Relaxed structures from a DFT study of interstitial O in amorphous In-Zn oxide (In:Zn = 1:3)

They can include metastable forms and reference structures, such as a clean host or a free molecule. Learned potentials proposed many of the starting structures, and made any amorphous part.

A periodic cell (In18O82Zn54, charge -2), relaxed in r2SCAN:
154
Lattice="12.4634 0 0 0 12.4634 0 0 0 12.4634" pbc="T T T"
O 10.49 3.404 0.063
O 10.511 6.944 0.169
O 3.323 3.676 0.295
Zn 7.622 7.764 0.375
Zn 4.337 2.039 0.789
Zn 7.17 4.741 0.803
Zn 11.117 5.037 0.842
Zn 4.002 5.458 0.761
In 10.562 9.076 0.952
O 6.154 11.825 0.983
O 0.702 2.011 1.095
Zn 2.854 8.159 1.247
O 4.83 8.776 1.162
Zn 10.044 12.085 1.169
Zn 9.039 2.761 1.26
Zn 1.616 3.92 1.265
Zn 0.761 10.438 1.294
O 0.101 8.449 1.411
O 8.921 10.376 1.38
In 4.283 10.956 1.368
O 3.291 0.492 1.575
O 5.671 5.596 1.839
O 2.582 6.334 1.757
O 8.775 0.986 1.949
O 5.773 2.555 1.871
Zn 6.721 0.902 1.956
O 2.463 9.946 2.007
O 11.536 11.065 2.034
O 8.628 4.464 2.082
O 7.794 7.564 2.236
O 11.372 5.684 2.68
In 5.705 7.608 2.76
In 9.295 6.205 2.926
O 10.181 8.277 2.94
Zn 0.364 1.696 2.987
Zn 5.469 4.043 3.037
O 1.376 3.413 3.225
In 12.186 7.768 3.426
In 8.548 9.499 3.442
Zn 3.074 0.489 3.564
Zn 2.952 6.379 3.669
O 6.484 9.513 3.65
O 4.093 11.27 3.653
O 11.065 1.131 3.85
Zn 0.217 4.799 3.866
O 6.763 0.59 3.975
O 3.888 8.133 4.04
In 8.874 0.748 4.06
O 3.892 4.752 4.116
In 11.669 11.465 4.063
O 1.166 0.287 4.171
In 2.654 9.824 4.182
O 1.153 6.491 4.317
O 0.508 9.634 4.286
Zn 5.911 11.338 4.257
O 9.361 11.213 4.52
Zn 2.747 3.3 4.706
O 6.281 3.704 4.796
O 6.135 6.88 4.8
O 8.853 5.599 4.925
O 3.758 1.571 5.048
Zn 5.751 1.84 5.111
Zn 5.505 8.768 5.311
O 11.717 4.046 5.42
O 11.349 7.291 5.359
Zn 10.915 2.272 5.457
Zn 8.038 3.907 5.479
Zn 5.202 5.289 5.454
O 8.983 2.191 5.587
O 8.745 8.748 5.702
Zn 10.597 5.531 5.764
Zn 7.785 7.039 5.785
O 6.237 10.751 6.047
Zn 0.769 0.594 6.069
Zn 0.665 6.939 6.208
O 11.911 11.51 6.165
Zn 0.463 9.878 6.317
O 2.424 9.96 6.425
O 2.071 3.36 6.493
In 8.238 10.615 6.645
O 5.774 1.688 7.057
O 11.852 1.684 7.1
Zn 0.23 3.479 7.057
O 2.244 6.515 7.11
In 10.379 8.19 7.092
O 4.91 8.565 7.122
In 3.715 1.244 7.342
O 4.823 5.177 7.366
Zn 3.02 8.262 7.42
O 7.832 3.795 7.538
O 0.002 8.437 7.464
O 8.739 0.015 7.63
O 10.368 6.141 7.589
Zn 10.733 12.005 7.647
O 1.773 0.499 7.72
Zn 8.512 1.938 7.703
O 7.476 6.791 7.679
Zn 5.32 10.423 7.755
Zn 5.497 6.902 7.925
O 10 10.082 7.942
In 2.7 4.688 8.002
In 5.801 3.461 8.17
Zn 2.28 11.08 8.184
Zn 8.671 5.399 8.336
O 7.148 10.173 8.55
O 4.112 11.744 8.487
O 3.76 2.858 8.689
O 0.386 4.337 8.754
Zn 0.345 1.263 8.966
Zn 11.509 5.697 9.136
Zn 7.441 8.312 9.106
Zn 0.798 8.496 9.236
Zn 7.49 11.998 9.246
O 2.837 8.375 9.361
O 11.366 12.436 9.425
O 1.062 10.453 9.541
O 8.806 2.06 9.736
O 9.246 7.961 9.679
O 5.823 7.498 9.755
O 9.757 5.067 9.946
O 6.225 0.663 10.048
O 2.723 4.948 10.127
In 9.701 9.905 10.054
O 5.813 3.905 10.243
O 12.435 7.035 10.154
Zn 4.574 12.255 10.428
Zn 9.813 0.635 10.517
Zn 2.924 6.831 10.531
Zn 0.99 4.102 10.641
O 0.771 2.07 10.729
Zn 3.838 3.299 10.677
Zn 6.894 2.2 10.836
Zn 6.011 5.773 10.762
O 8.622 11.5 10.829
Zn 12.191 11.378 10.899
Zn 9.246 3.559 10.956
Zn 2.332 9.94 10.967
Zn 9.405 6.617 11.064
O 3.774 1.355 11.386
In 5.118 8.646 11.449
O 11.164 9.774 11.512
O 4.15 10.568 11.488
O 4.497 6.592 11.736
O 7.155 9.158 11.685
O 7.615 6.106 11.87
O 2.094 8.177 11.893
O 10.9 0.359 12.095
O 1.273 11.399 12.124
Zn 11.79 2.059 12.165
O 7.746 3.131 12.227
In 0.278 7.13 12.191
In 1.956 0.883 12.309
O 0.49 4.977 12.403
Zn 7.521 10.905 12.458

A periodic cell (In18O82Zn54, charge -2), relaxed in HSE06:
154
Lattice="12.4634 0 0 0 12.4634 0 0 0 12.4634" pbc="T T T"
Zn 7.518 10.889 0.008
O 10.502 3.4 0.051
O 10.508 6.954 0.172
O 3.33 3.681 0.294
Zn 7.605 7.749 0.388
Zn 4.322 2.042 0.802
Zn 7.189 4.739 0.809
Zn 11.11 5.039 0.844
Zn 4.014 5.462 0.77
In 10.569 9.075 0.955
O 6.15 11.808 1.01
O 0.721 2.01 1.091
Zn 9.043 2.759 1.241
Zn 2.858 8.152 1.235
O 4.833 8.764 1.175
Zn 10.056 12.086 1.177
Zn 1.621 3.93 1.257
Zn 0.766 10.435 1.293
O 0.092 8.444 1.409
O 8.938 10.366 1.375
In 4.283 10.947 1.374
O 3.294 0.48 1.578
O 5.683 5.6 1.848
O 2.593 6.331 1.759
O 5.766 2.542 1.881
Zn 6.725 0.895 1.973
O 8.782 0.991 1.965
O 2.472 9.941 2.004
O 11.548 11.072 2.045
O 8.665 4.477 2.064
O 7.799 7.554 2.246
O 11.36 5.695 2.684
In 5.718 7.612 2.77
In 9.295 6.209 2.931
O 10.178 8.282 2.937
Zn 0.37 1.706 2.986
Zn 5.473 4.04 3.037
O 1.363 3.427 3.225
In 12.18 7.774 3.417
In 8.563 9.51 3.435
Zn 3.078 0.472 3.581
O 6.51 9.51 3.643
Zn 2.948 6.374 3.666
O 4.092 11.254 3.66
O 11.068 1.135 3.856
Zn 0.203 4.809 3.873
O 6.774 0.582 3.991
O 3.895 8.133 4.035
In 8.882 0.74 4.064
O 3.895 4.75 4.115
In 11.678 11.48 4.06
O 1.165 0.295 4.17
In 2.659 9.808 4.169
Zn 5.921 11.326 4.248
O 1.146 6.507 4.304
O 0.522 9.637 4.268
O 9.377 11.214 4.493
Zn 2.744 3.303 4.71
O 6.28 3.701 4.801
O 6.138 6.892 4.805
O 8.844 5.602 4.92
O 3.755 1.569 5.071
Zn 5.752 1.837 5.12
O 11.352 7.301 5.344
Zn 5.499 8.768 5.308
O 11.692 4.064 5.425
Zn 5.205 5.293 5.444
Zn 10.912 2.281 5.459
Zn 8.038 3.899 5.481
O 8.982 2.18 5.583
O 8.755 8.762 5.708
Zn 10.582 5.554 5.764
Zn 7.79 7.048 5.789
O 6.242 10.73 6.039
Zn 0.767 0.598 6.073
Zn 0.676 6.949 6.192
O 11.907 11.51 6.155
Zn 0.48 9.889 6.29
O 2.431 9.966 6.412
O 2.049 3.418 6.483
In 8.221 10.596 6.669
O 5.784 1.696 7.072
O 11.867 1.699 7.092
Zn 0.218 3.503 7.058
O 2.238 6.519 7.12
In 10.4 8.212 7.053
O 4.898 8.563 7.12
In 3.74 1.229 7.356
O 4.823 5.185 7.359
Zn 3.013 8.266 7.422
O 0.008 8.452 7.439
O 7.828 3.795 7.538
O 10.355 6.185 7.585
O 8.736 12.454 7.623
O 1.794 0.51 7.709
Zn 8.5 1.924 7.701
O 7.47 6.803 7.682
Zn 5.311 10.415 7.745
Zn 10.728 11.973 7.652
Zn 5.5 6.911 7.923
In 2.704 4.696 7.991
O 9.991 10.057 7.961
In 5.795 3.481 8.15
Zn 2.285 11.091 8.178
Zn 8.669 5.41 8.327
O 7.132 10.168 8.545
O 4.119 11.749 8.488
O 3.765 2.863 8.66
O 0.354 4.349 8.761
Zn 0.347 1.265 8.959
Zn 11.49 5.715 9.134
Zn 7.426 8.314 9.124
Zn 0.792 8.503 9.221
Zn 7.495 11.975 9.261
O 2.822 8.371 9.362
O 11.376 12.43 9.416
O 1.074 10.458 9.54
O 8.808 2.042 9.733
O 9.206 7.969 9.739
O 5.804 7.5 9.762
O 9.741 5.066 9.94
O 6.242 0.629 10.092
O 2.719 4.94 10.105
In 9.722 9.883 10.069
O 5.814 3.902 10.219
O 12.405 7.064 10.154
Zn 4.577 12.248 10.443
Zn 9.815 0.605 10.507
Zn 2.916 6.827 10.53
Zn 0.983 4.103 10.632
O 0.778 2.068 10.728
Zn 3.837 3.29 10.659
Zn 6.903 2.207 10.812
Zn 6 5.774 10.762
O 8.636 11.466 10.826
Zn 9.26 3.543 10.945
Zn 12.201 11.379 10.901
Zn 2.331 9.927 10.966
Zn 9.392 6.597 11.078
O 3.762 1.353 11.386
In 5.113 8.637 11.465
O 11.17 9.78 11.524
O 4.149 10.547 11.497
O 4.486 6.597 11.736
O 7.124 9.149 11.714
O 7.598 6.102 11.874
O 2.074 8.165 11.892
O 10.893 0.367 12.095
O 1.278 11.41 12.127
Zn 11.805 2.052 12.169
O 7.75 3.129 12.22
In 0.258 7.137 12.18
In 1.962 0.88 12.315
O 0.482 4.997 12.399
